Relaxed structures: Fm-3m AgBr(110) on Cmcm KCuO2(010)

4 cells of AgBr(110) on 4 of KCuO2(010), with [1-1-2] along [10-1]; the film is strained by +3.4% and −3.5% in the plane and −0.4% along its normal. The learned potential PET-MAD placed the film on the substrate, for up to three pairs of terminations. DFT then relaxed up to 6 Å on each side of the interface, with the rest of the substrate held and the rest of the film rigid, and the same atoms of each slab alone.

The interface (44 Ag, 44 Br, 32 Cu, 32 K and 64 O atoms), relaxed in r2SCAN+rVV10:
216
Lattice="4.301 5.4063 0 -8.6021 10.8126 0 0 0 60.48" pbc="T T F"
K -2.145 6.758 7.708
K 2.156 6.758 7.708
K -6.446 12.165 7.708
K -2.145 12.165 7.708
O 0.006 0.027 8.623
O 0.005 2.677 8.624
O -4.295 5.434 8.623
O 0.006 5.434 8.623
O -4.296 8.083 8.624
O 0.005 8.083 8.624
O -4.295 10.84 8.623
O -4.296 13.489 8.624
Cu 0.002 4.055 9.805
Cu -4.299 9.462 9.805
Cu 0.003 9.462 9.805
Cu -4.299 14.868 9.805
Cu 0.002 1.351 9.876
Cu -4.299 6.758 9.876
Cu 0.002 6.758 9.876
Cu -4.299 12.164 9.876
O -0.002 2.732 11.056
O 0.001 5.377 11.057
O -4.303 8.139 11.056
O -0.002 8.139 11.056
O -4.3 10.783 11.057
O 0.001 10.783 11.057
O -4.303 13.545 11.056
O -4.3 16.189 11.057
K -2.145 4.053 12.142
K 2.156 4.053 12.142
K -6.446 9.459 12.142
K -2.145 9.459 12.142
K 0 1.352 13.307
K -4.301 6.758 13.307
K 0 6.758 13.307
K -4.301 12.164 13.307
O -2.151 5.432 14.397
O 2.151 5.432 14.397
O -2.15 8.084 14.397
O 2.151 8.084 14.397
O -6.452 10.838 14.397
O -2.151 10.838 14.397
O -6.452 13.49 14.397
O -2.151 13.49 14.397
Cu -2.151 4.055 15.591
Cu 2.151 4.055 15.591
Cu -6.452 9.461 15.591
Cu -2.151 9.461 15.591
Cu -2.151 6.758 15.651
Cu 2.151 6.758 15.651
Cu -6.452 12.164 15.651
Cu -2.151 12.164 15.651
O -2.151 2.729 16.844
O 2.151 2.729 16.844
O -2.151 5.381 16.844
O 2.151 5.381 16.844
O -6.452 8.135 16.844
O -2.151 8.135 16.844
O -6.452 10.787 16.844
O -2.151 10.787 16.844
K 0 4.055 17.934
K -4.301 9.461 17.934
K 0 9.461 17.934
K -4.301 14.867 17.934
K -2.151 6.758 19.102
K 2.151 6.758 19.102
K -6.452 12.164 19.102
K -2.151 12.164 19.102
O 0 0.025 20.193
O 0 2.678 20.193
O -4.301 5.432 20.193
O 0 5.432 20.193
O -4.301 8.084 20.193
O 0 8.084 20.193
O -4.301 10.838 20.193
O -4.301 13.49 20.193
Cu 0 1.352 21.446
Cu 0 4.055 21.386
Cu -4.301 6.758 21.446
Cu 0 6.758 21.446
Cu -4.301 9.461 21.386
Cu 0 9.461 21.386
Cu -4.301 12.164 21.446
Cu -4.301 14.867 21.386
O 0 2.729 22.64
O 0 5.381 22.64
O -4.301 8.135 22.64
O 0 8.135 22.64
O -4.301 10.787 22.64
O 0 10.787 22.64
O -4.301 13.541 22.64
O -4.301 16.193 22.64
K -2.151 4.055 23.73
K 2.151 4.055 23.73
K -6.452 9.461 23.73
K -2.151 9.461 23.73
K 0.015 1.346 24.907
K -4.289 6.754 24.883
K -0.001 6.754 24.893
K -4.274 12.173 24.896
O -2.156 5.43 25.979
O 2.156 5.427 25.998
O -6.397 8.084 25.988
O -2.152 8.078 25.977
O 2.14 8.067 25.986
O -6.4 10.843 25.995
O -2.15 10.847 25.981
O -6.442 13.483 25.999
Cu -2.173 4.049 27.158
Cu 2.161 4.049 27.18
Cu -2.153 6.756 27.229
Cu 2.14 6.751 27.246
Cu -6.339 9.46 27.171
Cu -2.146 9.46 27.157
Cu -2.095 12.164 27.236
Cu -6.399 12.159 27.25
O -2.162 5.372 28.401
O 2.154 5.372 28.43
O -6.312 8.137 28.412
O -2.138 8.14 28.4
O 2.117 8.137 28.413
O -6.331 10.778 28.424
O -2.117 10.78 28.404
O -6.422 13.539 28.429
K -0.018 4.003 29.338
K -4.218 14.835 29.31
K -0.002 9.48 29.419
K -4.205 9.492 29.535
Br -0.544 1.161 31.385
Br -4.236 12.669 31.766
Br -1.163 5.055 32.249
Br -1.799 9.121 32.24
Ag 1.365 5.993 32.412
Ag -6.801 12.645 32.477
Ag -3.733 4.755 33.19
Ag -3.152 10.816 33.825
Ag -3.067 13.703 33.814
Ag 4.208 5.51 33.854
Ag -0.649 3.005 34.055
Ag -1.981 7.156 34.151
Br -4.84 6.928 34.277
Br 2.009 3.901 34.373
Br -5.896 10.563 34.363
Br 0.955 7.764 34.49
Ag 0.19 10.086 36.249
Br -1.473 5.298 36.26
Br -2.415 9.361 36.257
Br -0.284 1.268 36.376
Ag -6.195 12.652 36.393
Ag 1.259 5.862 36.529
Ag -5.11 8.671 36.503
Br -3.577 13.357 36.47
Ag -0.853 3.239 38.399
Br 1.835 3.915 38.399
Br -4.616 6.618 38.399
Ag -1.928 7.294 38.399
Br 0.76 7.97 38.399
Br -5.691 10.673 38.399
Ag -3.003 11.349 38.399
Ag -4.079 15.403 38.399
Br -0.315 1.212 40.421
Br -1.39 5.267 40.421
Ag 1.298 5.942 40.421
Ag -5.154 8.646 40.421
Br -2.466 9.321 40.421
Ag 0.222 9.997 40.421
Ag -6.229 12.7 40.421
Br -3.541 13.376 40.421
Ag -0.853 3.239 42.443
Br 1.835 3.915 42.443
Br -4.616 6.618 42.443
Ag -1.928 7.294 42.443
Br 0.76 7.97 42.443
Br -5.691 10.673 42.443
Ag -3.003 11.349 42.443
Ag -4.079 15.403 42.443
Br -0.315 1.212 44.465
Br -1.39 5.267 44.465
Ag 1.298 5.942 44.465
Ag -5.154 8.646 44.465
Br -2.466 9.321 44.465
Ag 0.222 9.997 44.465
Ag -6.229 12.7 44.465
Br -3.541 13.376 44.465
Ag -0.853 3.239 46.487
Br 1.835 3.915 46.487
Br -4.616 6.618 46.487
Ag -1.928 7.294 46.487
Br 0.76 7.97 46.487
Br -5.691 10.673 46.487
Ag -3.003 11.349 46.487
Ag -4.079 15.403 46.487
Ag 1.298 5.936 48.425
Ag -5.154 8.639 48.425
Ag 0.222 9.99 48.425
Ag -6.229 12.694 48.425
Br -0.315 1.215 48.573
Br -1.391 5.269 48.573
Br -2.466 9.324 48.573
Br -3.541 13.379 48.573
Br 1.842 3.908 50.438
Br -4.61 6.611 50.438
Br 0.766 7.963 50.438
Br -5.685 10.666 50.438
Ag -0.85 3.245 50.847
Ag -1.926 7.299 50.847
Ag -3.001 11.354 50.847
Ag -4.076 15.409 50.847
Ag 1.307 5.933 52.24
Ag -5.144 8.636 52.24
Ag 0.232 9.988 52.24
Ag -6.22 12.691 52.24
Br -0.31 1.218 52.743
Br -1.385 5.273 52.743
Br -2.46 9.328 52.743
Br -3.536 13.383 52.743

The strained slab of Fm-3m AgBr(110) alone (44 Ag and 44 Br atoms), relaxed in r2SCAN+rVV10:
88
Lattice="4.301 5.4063 0 -8.6021 10.8126 0 0 0 34.56" pbc="T T F"
Br -1.664 5.118 6.792
Br 3.161 6.253 6.832
Br -2.845 13.181 6.96
Br -2.216 8.976 7.162
Ag -4.815 8.772 7.75
Ag 0.174 10.053 7.744
Ag 0.679 5.842 7.783
Ag -0.775 3.066 8.439
Ag 0.257 0.365 8.945
Ag -2.868 11.096 8.923
Ag -4.448 13.673 8.909
Ag -1.739 6.978 9.114
Br 1.675 3.737 9.434
Br -5.71 10.822 9.373
Br 0.935 8.009 9.528
Br -4.544 6.633 9.585
Br -2.476 9.403 11.305
Br -1.368 5.345 11.371
Ag 1.308 5.872 11.438
Ag -5.125 8.736 11.44
Br -0.335 1.158 11.481
Ag 0.235 9.976 11.545
Br -3.483 13.418 11.465
Ag -6.21 12.701 11.555
Ag -0.842 3.247 13.467
Br 1.846 3.923 13.467
Br -4.605 6.626 13.467
Ag -1.917 7.302 13.467
Br 0.771 7.978 13.467
Br -5.681 10.681 13.467
Ag -2.993 11.357 13.467
Ag -4.068 15.412 13.467
Br -0.304 1.22 15.489
Br -1.38 5.275 15.489
Ag 1.309 5.95 15.489
Ag -5.143 8.654 15.489
Br -2.455 9.329 15.489
Ag 0.233 10.005 15.489
Ag -6.218 12.708 15.489
Br -3.53 13.384 15.489
Ag -0.842 3.247 17.511
Br 1.846 3.923 17.511
Br -4.605 6.626 17.511
Ag -1.917 7.302 17.511
Br 0.771 7.978 17.511
Br -5.681 10.681 17.511
Ag -2.993 11.357 17.511
Ag -4.068 15.412 17.511
Br -0.304 1.22 19.533
Br -1.38 5.275 19.533
Ag 1.309 5.95 19.533
Ag -5.143 8.654 19.533
Br -2.455 9.329 19.533
Ag 0.233 10.005 19.533
Ag -6.218 12.708 19.533
Br -3.53 13.384 19.533
Ag -0.842 3.247 21.555
Br 1.846 3.923 21.555
Br -4.605 6.626 21.555
Ag -1.917 7.302 21.555
Br 0.771 7.978 21.555
Br -5.681 10.681 21.555
Ag -2.993 11.357 21.555
Ag -4.068 15.412 21.555
Ag 1.308 5.944 23.493
Ag -5.143 8.647 23.493
Ag 0.233 9.998 23.493
Ag -6.218 12.702 23.493
Br -0.305 1.223 23.64
Br -1.38 5.277 23.64
Br -2.455 9.332 23.64
Br -3.53 13.387 23.64
Br 1.852 3.916 25.505
Br -4.599 6.619 25.505
Br 0.777 7.971 25.505
Br -5.675 10.674 25.505
Ag -0.84 3.253 25.914
Ag -1.915 7.308 25.914
Ag -2.99 11.362 25.914
Ag -4.065 15.417 25.914
Ag 1.318 5.941 27.307
Ag -5.134 8.644 27.307
Ag 0.243 9.996 27.307
Ag -6.209 12.699 27.307
Br -0.299 1.226 27.811
Br -1.374 5.281 27.811
Br -2.449 9.336 27.811
Br -3.525 13.391 27.811
